Au2ZnAt4 (I-42m)

The starting structure is a guess, made by putting other elements into a structure that a learned potential had relaxed, and scaling its cell.

Method
PBEsol: plane-wave DFT (VASP), gave the structure
HSE06: hybrid DFT (VASP), at the PBEsol geometry
PET-MAD-S 1.6: machine-learned potential, relaxed for itself
r2SCAN: meta-GGA DFT (VASP), at the PBEsol geometry

Computing times, on virtual CPUs of a shared Intel Xeon server
Method | k-points | One run
PBEsol (VASP) | 5×5×5 | 97 s on 1 CPU
r2SCAN (VASP) | 5×5×5 | 9.3 min on 1 CPU
TASK (VASP) | 5×5×5 | 9.7 min on 1 CPU
HSE06 (VASP) | 3×3×3 | 1.8 min on 12 CPUs
HSEsol (VASP) | 3×3×3 | 1.8 min on 12 CPUs
PET-MAD-S 1.6 | n/a | under 1 s on 1 CPU
One run is the wall time to compute the 7-atom cell from scratch, at fixed geometry with those k-points, plus any analysis of its bands, orbitals and charges, which differs between methods.

Spin-orbit coupling splits the 6p bands of At by 2 eV or more, so the gaps, masses and densities of states of a method without it are rough.

Structure
Tetragonal, I-42m (No. 121), with a = 6.473 Å, c = 12.103 Å
Zn 2a (0, 0, 0)
Au 4d (0, 1/2, 1/4)
At 8i (0.243, 0.243, 0.3879)

Zn has 4 At at 2.72 Å.

Properties
Property | Method and value
Band gap (eV) | PBEsol gives 0.05, HSE06 gives 1.01, r2SCAN gives 0.46
Formation energy (eV/atom) | PBEsol gives −0.213, PET-MAD-S 1.6 gives −0.244
Volume per atom (Å³) | PBEsol gives 36.22, PET-MAD-S 1.6 gives 38.53
Bulk modulus (GPa) | PBEsol gives 18
Harmonic-mean electron mass (m_e) | r2SCAN gives 0.066
Harmonic-mean hole mass (m_e) | r2SCAN gives 0.16
Shear modulus (GPa) | PBEsol gives 7
Debye temperature from elasticity (K) | PBEsol gives 90
Highest TO phonon at Γ (cm⁻¹) | PBEsol gives 158, PET-MAD-S 1.6 gives 153

The PBEsol gap is so narrow that the bands may be crossed or inverted. In ABINIT, PBEsol gives a Debye temperature from elasticity of 81 K.

Stability
At 0 K, PBEsol finds no imaginary vibration at the zone centre, though PET-MAD-S 1.6 finds a vibration that is very soft or unstable.